Relaxed structures: GeI2 on ZrS2

In the stack, the two sheets are strained by up to about 3% to share a cell.

The stack (Ge3I6S8Zr4), relaxed in r2SCAN+rVV10:
21
Lattice="7.339 0 0 -3.6695 6.3558 0 0 0 23.8978" pbc="T T F"
S 0.001 2.12 6.997
S 3.669 2.119 6.997
S -1.835 5.296 6.996
S 1.834 5.296 6.997
Zr 0 0 8.442
Zr -1.834 3.179 8.441
Zr 1.834 3.178 8.441
Zr 0 6.355 8.441
S 1.836 1.054 9.884
S 5.506 1.065 9.878
S 0.001 4.238 9.895
S 3.665 4.237 9.889
I 5.2 0.162 13.408
I 1.531 2.295 13.403
I -2.132 4.408 13.399
Ge 0.311 4.406 15.148
Ge 0.309 0.169 15.151
Ge 3.98 2.29 15.15
I 2.756 0.172 16.895
I -0.914 2.287 16.896
I 2.758 4.407 16.895
